Relaxed crystal structures

PdF4 (Fdd2), relaxed in r2SCAN+rVV10:
{"group": "Fdd2", "cell": {"a": 9.078, "b": 9.436, "c": 5.622}, "sites": [["Pd", "8a", 0, 0, 0], ["F", "16b", 0.1312, 0.162, -0.0133], ["F", "16b", 0.1177, -0.0858, 0.2254]]}

PdPtF8 (C2), relaxed in r2SCAN+rVV10:
{"group": "C2", "cell": {"a": 9.151, "b": 5.594, "c": 6.593, "beta": 133.89}, "sites": [["Pd", "2a", 0, 0, 0], ["Pt", "2b", 0, 0.7483, 0.5], ["F", "4c", 0.2938, 0.9854, 0.3278], ["F", "4c", 0.4661, 0.235, 0.1736], ["F", "4c", 0.035, 0.2256, 0.8314], ["F", "4c", 0.7056, 0.4766, 0.6711]]}

NiPdF8 (C2), relaxed in r2SCAN+rVV10:
{"group": "C2", "cell": {"a": 8.789, "b": 5.639, "c": 6.268, "beta": 133.73}, "sites": [["Pd", "2a", 0, 0, 0], ["Ni", "2b", 0, 0.7418, 0.5], ["F", "4c", 0.3037, 0.9917, 0.3226], ["F", "4c", 0.4807, 0.2321, 0.1939], ["F", "4c", 0.0207, 0.2258, 0.8099], ["F", "4c", 0.6948, 0.4493, 0.6735]]}
